Relaxed crystal structures

TaVCo4 (F-43m), relaxed in r2SCAN:
{"group": "F-43m", "cell": {"a": 6.653}, "sites": [["Ta", "4a", 0, 0, 0], ["V", "4c", 0.25, 0.25, 0.25], ["Co", "16e", 0.6246, 0.6246, 0.6246]]}

HfTaFe4 (P-3m1), relaxed in r2SCAN:
{"group": "P-3m1", "cell": {"a": 4.907, "c": 8.021}, "sites": [["Hf", "2d", "1/3", "2/3", 0.0648], ["Ta", "2d", "1/3", "2/3", 0.4459], ["Fe", "1a", 0, 0, 0], ["Fe", "1b", 0, 0, 0.5], ["Fe", "6i", 0.1682, 0.8318, 0.7463]]}

TaCrB4 (P6/mmm), relaxed in r2SCAN:
{"group": "P6/mmm", "cell": {"a": 3.041, "c": 6.441}, "sites": [["Ta", "1a", 0, 0, 0], ["Cr", "1b", 0, 0, 0.5], ["B", "4h", "1/3", "2/3", 0.2619]]}
